Relaxed structures from a DFT study of the reaction SiCl2(g) + CH3* → CH2(SiHCl2)* (insertion in a surface bond) at a surface C atom on otherwise H-covered 4H-SiC(000-1)

They can include metastable forms and reference structures, such as a clean host or a free molecule. Learned potentials proposed many of the starting structures, and made any amorphous part.

A slab (C49Cl2H26Si49), relaxed in r2SCAN+rVV10 with the first 36 atoms held:
126
Lattice="10.6518 0 0 -5.3259 9.2247 0 0 0 27.5" pbc="T T F"
H 3.551 0 6
H 8.877 0 6
H 0.888 1.538 6
H 6.213 1.538 6
H -1.775 3.075 6
H 3.551 3.075 6
H 0.888 4.612 6
H 6.213 4.612 6
H -1.775 6.15 6
H 3.551 6.15 6
H -4.438 7.687 6
H 0.888 7.687 6
Si 3.551 0 7.49
Si 8.877 0 7.49
Si 0.888 1.538 7.49
Si 6.213 1.538 7.49
Si -1.775 3.075 7.49
Si 3.551 3.075 7.49
Si 0.888 4.612 7.49
Si 6.213 4.612 7.49
Si -1.775 6.15 7.49
Si 3.551 6.15 7.49
Si -4.438 7.687 7.49
Si 0.888 7.687 7.49
C 0 0 8.117
C 5.326 0 8.117
C 2.663 1.538 8.117
C 7.989 1.538 8.117
C 0 3.075 8.117
C 5.326 3.075 8.117
C -2.663 4.612 8.117
C 2.663 4.612 8.117
C 0 6.15 8.117
C 5.326 6.15 8.117
C -2.663 7.687 8.117
C 2.663 7.687 8.117
Si 0 0 10.007
Si 5.326 0 10.008
Si 2.663 1.537 10.007
Si 7.989 1.537 10.007
Si 0 3.075 10.008
Si 5.326 3.075 10.007
Si -2.663 4.612 10.007
Si 2.663 4.613 10.007
Si 0 6.15 10.007
Si 5.326 6.15 10.008
Si -2.663 7.687 10.007
Si 2.663 7.687 10.007
C 3.55 0 10.642
C 8.877 0 10.641
C 0.888 1.538 10.642
C 6.213 1.538 10.642
C -1.775 3.075 10.641
C 3.55 3.075 10.641
C 0.888 4.612 10.642
C 6.213 4.612 10.642
C -1.775 6.15 10.641
C 3.551 6.15 10.642
C -4.438 7.688 10.642
C 0.888 7.687 10.641
Si 3.55 -0.001 12.525
Si 8.876 0 12.524
Si 0.887 1.536 12.526
Si 6.214 1.538 12.525
Si -1.775 3.075 12.525
Si 3.551 3.075 12.524
Si 0.888 4.614 12.526
Si 6.214 4.612 12.525
Si -1.775 6.15 12.524
Si 3.55 6.15 12.526
Si -4.438 7.687 12.525
Si 0.888 7.687 12.525
C 1.775 0 13.156
C 7.101 -0.001 13.153
C -0.888 1.537 13.153
C 4.437 1.539 13.154
C 1.778 3.075 13.157
C 7.101 3.075 13.155
C -0.887 4.613 13.153
C 4.437 4.611 13.156
C -3.551 6.15 13.154
C 1.775 6.15 13.156
C -0.888 7.687 13.154
C 4.438 7.687 13.155
Si 7.1 0 15.044
Si 4.438 1.536 15.041
Si 9.763 1.538 15.044
Si 1.774 3.075 15.045
Si 7.102 3.075 15.047
Si -0.888 4.612 15.044
Si 4.438 4.612 15.043
Si -3.551 6.15 15.045
Si 1.774 6.152 15.048
Si -0.888 7.687 15.045
Si 4.437 7.688 15.046
Si -3.551 9.223 15.048
C 3.55 0 15.642
C 8.875 0.001 15.642
C 0.887 1.537 15.643
C 6.213 1.538 15.637
C -1.774 3.075 15.64
C 0.887 4.612 15.643
C 6.213 4.612 15.643
C -1.776 6.15 15.641
C 3.55 6.15 15.644
C 0.887 7.689 15.642
C 6.212 7.686 15.643
C 3.553 3.074 15.689
H 8.87 0.005 16.743
H 0.868 1.533 16.743
H 6.232 1.519 16.735
H -1.774 3.073 16.74
H 0.869 4.616 16.744
H 6.229 4.624 16.743
H -1.776 6.149 16.742
H 3.556 6.166 16.744
H 0.886 7.695 16.743
H 6.213 7.685 16.743
H -1.767 9.209 16.742
C 3.54 3.069 17.227
H 3.05 2.18 17.641
H 4.576 3.082 17.623
H 3.045 3.945 17.658
Cl 5.311 0.307 19.202
Cl 7.175 2.944 19.198
Si 5.267 2.315 19.803

A slab (C49Cl2H26Si49), relaxed in r2SCAN+rVV10 with the first 36 atoms held:
126
Lattice="10.6518 0 0 -5.3259 9.2247 0 0 0 27.5" pbc="T T F"
H 3.551 0 6
H 8.877 0 6
H 0.888 1.538 6
H 6.213 1.538 6
H -1.775 3.075 6
H 3.551 3.075 6
H 0.888 4.612 6
H 6.213 4.612 6
H -1.775 6.15 6
H 3.551 6.15 6
H -4.438 7.687 6
H 0.888 7.687 6
Si 3.551 0 7.49
Si 8.877 0 7.49
Si 0.888 1.538 7.49
Si 6.213 1.538 7.49
Si -1.775 3.075 7.49
Si 3.551 3.075 7.49
Si 0.888 4.612 7.49
Si 6.213 4.612 7.49
Si -1.775 6.15 7.49
Si 3.551 6.15 7.49
Si -4.438 7.687 7.49
Si 0.888 7.687 7.49
C 0 0 8.117
C 5.326 0 8.117
C 2.663 1.538 8.117
C 7.989 1.538 8.117
C 0 3.075 8.117
C 5.326 3.075 8.117
C -2.663 4.612 8.117
C 2.663 4.612 8.117
C 0 6.15 8.117
C 5.326 6.15 8.117
C -2.663 7.687 8.117
C 2.663 7.687 8.117
Si 0 0 10.007
Si 5.326 0 10.007
Si 2.663 1.538 10.007
Si 7.989 1.537 10.007
Si 0 3.075 10.008
Si 5.326 3.075 10.007
Si -2.663 4.612 10.007
Si 2.663 4.612 10.007
Si 0 6.15 10.008
Si 5.326 6.15 10.008
Si -2.663 7.687 10.007
Si 2.663 7.687 10.007
C 3.55 0 10.642
C 8.877 0 10.641
C 0.888 1.538 10.643
C 6.213 1.538 10.641
C -1.775 3.075 10.641
C 3.55 3.075 10.641
C 0.888 4.612 10.643
C 6.213 4.612 10.642
C -1.775 6.15 10.641
C 3.551 6.15 10.642
C -4.438 7.688 10.642
C 0.888 7.687 10.641
Si 8.876 0 12.524
Si 0.887 1.536 12.526
Si 6.214 1.538 12.524
Si -1.775 3.075 12.525
Si 3.551 3.075 12.523
Si 0.887 4.614 12.526
Si 6.214 4.613 12.525
Si -1.775 6.15 12.525
Si 3.55 6.151 12.526
Si -4.438 7.687 12.525
Si 0.887 7.687 12.524
Si -1.776 9.224 12.525
C 1.775 0 13.156
C 7.101 -0.001 13.151
C -0.888 1.538 13.154
C 4.437 1.539 13.153
C 1.778 3.075 13.157
C 7.101 3.075 13.154
C -0.888 4.612 13.155
C 4.437 4.611 13.156
C -3.551 6.15 13.155
C 1.775 6.15 13.157
C -0.888 7.687 13.154
C 4.438 7.687 13.155
Si 4.436 1.534 15.04
Si 9.763 1.538 15.045
Si 1.773 3.075 15.045
Si 7.102 3.076 15.045
Si -0.889 4.612 15.046
Si 4.437 4.614 15.043
Si -3.551 6.15 15.046
Si 1.774 6.152 15.049
Si -0.888 7.688 15.046
Si 4.437 7.688 15.046
Si -3.551 9.223 15.048
Si 1.774 9.223 15.041
C 3.549 -0.001 15.642
C 8.874 0.001 15.641
C 0.887 1.537 15.644
C 6.213 1.538 15.634
C -1.776 3.075 15.642
C 0.888 4.612 15.644
C 6.213 4.612 15.643
C -1.776 6.15 15.642
C 3.55 6.15 15.643
C 0.886 7.689 15.642
C 6.212 7.686 15.643
C 3.554 3.074 15.69
H 8.869 0.001 16.742
H 0.871 1.533 16.744
H 6.235 1.512 16.733
H 8.872 3.075 16.743
H 0.872 4.616 16.745
H 6.229 4.622 16.744
H -1.775 6.151 16.743
H 3.555 6.168 16.744
H 0.885 7.699 16.743
H 6.213 7.686 16.744
H -1.766 9.211 16.742
C 3.541 3.067 17.219
H 3.045 2.19 17.649
H 4.59 3.053 17.615
H 3.086 3.958 17.664
Cl 5.215 0.406 19.259
Si 5.7 2.447 19.397
Cl 4.2 3.132 20.679

A slab (C49Cl2H26Si49), relaxed in r2SCAN+rVV10 with the first 36 atoms held:
126
Lattice="10.6518 0 0 -5.3259 9.2247 0 0 0 27.5" pbc="T T F"
H 3.551 0 6
H 8.877 0 6
H 0.888 1.538 6
H 6.213 1.538 6
H -1.775 3.075 6
H 3.551 3.075 6
H 0.888 4.612 6
H 6.213 4.612 6
H -1.775 6.15 6
H 3.551 6.15 6
H -4.438 7.687 6
H 0.888 7.687 6
Si 3.551 0 7.49
Si 8.877 0 7.49
Si 0.888 1.538 7.49
Si 6.213 1.538 7.49
Si -1.775 3.075 7.49
Si 3.551 3.075 7.49
Si 0.888 4.612 7.49
Si 6.213 4.612 7.49
Si -1.775 6.15 7.49
Si 3.551 6.15 7.49
Si -4.438 7.687 7.49
Si 0.888 7.687 7.49
C 0 0 8.117
C 5.326 0 8.117
C 2.663 1.538 8.117
C 7.989 1.538 8.117
C 0 3.075 8.117
C 5.326 3.075 8.117
C -2.663 4.612 8.117
C 2.663 4.612 8.117
C 0 6.15 8.117
C 5.326 6.15 8.117
C -2.663 7.687 8.117
C 2.663 7.687 8.117
Si 0 0 10.007
Si 5.326 0 10.007
Si 2.663 1.537 10.007
Si 7.989 1.537 10.007
Si 0 3.075 10.008
Si 5.326 3.075 10.007
Si -2.663 4.612 10.007
Si 2.663 4.613 10.007
Si 0 6.15 10.007
Si 5.326 6.15 10.007
Si -2.663 7.687 10.007
Si 2.663 7.687 10.007
C 3.55 0 10.642
C 8.876 0 10.641
C 0.888 1.538 10.643
C 6.213 1.537 10.642
C -1.775 3.075 10.642
C 3.55 3.075 10.641
C 0.888 4.612 10.643
C 6.213 4.612 10.641
C -1.775 6.15 10.641
C 3.551 6.15 10.642
C -4.438 7.688 10.641
C 0.888 7.687 10.642
Si 3.549 -0.001 12.525
Si 8.877 0 12.525
Si 0.888 1.536 12.527
Si 6.215 1.538 12.525
Si -1.775 3.075 12.525
Si 3.551 3.075 12.523
Si 0.888 4.614 12.526
Si 6.215 4.612 12.525
Si -1.775 6.15 12.524
Si 3.55 6.151 12.525
Si -4.439 7.688 12.525
Si 0.888 7.687 12.525
C 1.775 0 13.157
C 7.101 0 13.154
C -0.888 1.538 13.155
C 4.437 1.539 13.154
C 1.778 3.075 13.157
C 7.101 3.074 13.155
C -0.888 4.612 13.155
C 4.437 4.611 13.153
C -3.55 6.15 13.152
C 1.775 6.15 13.156
C -0.888 7.687 13.154
C 4.438 7.687 13.154
Si 7.101 0 15.045
Si -0.888 1.538 15.046
Si 4.437 1.535 15.041
Si 1.773 3.075 15.045
Si 7.102 3.074 15.047
Si -0.889 4.612 15.046
Si 4.436 4.616 15.04
Si -3.552 6.151 15.042
Si 1.775 6.151 15.049
Si -0.888 7.687 15.045
Si 4.438 7.687 15.046
Si -3.552 9.223 15.049
C 3.55 -0.001 15.643
C 8.876 0 15.641
C 0.888 1.538 15.644
C 6.212 1.537 15.642
C -1.775 3.075 15.643
C 0.887 4.612 15.644
C 6.213 4.612 15.635
C -1.777 6.15 15.64
C 3.55 6.151 15.643
C 0.886 7.688 15.643
C 6.212 7.685 15.643
C 3.554 3.075 15.688
H 8.875 0 16.742
H 0.872 1.535 16.744
H 6.229 1.525 16.743
H 8.873 3.075 16.744
H 0.872 4.616 16.744
H 6.233 4.639 16.735
H -1.78 6.152 16.741
H 3.561 6.164 16.743
H 0.886 7.69 16.744
H 6.211 7.676 16.744
H -1.769 9.208 16.744
C 3.542 3.073 17.217
H 4.594 3.076 17.608
H 3.085 2.182 17.657
H 3.058 3.951 17.656
Cl 5.209 5.621 19.34
Si 5.75 3.591 19.362
Cl 4.313 2.802 20.655
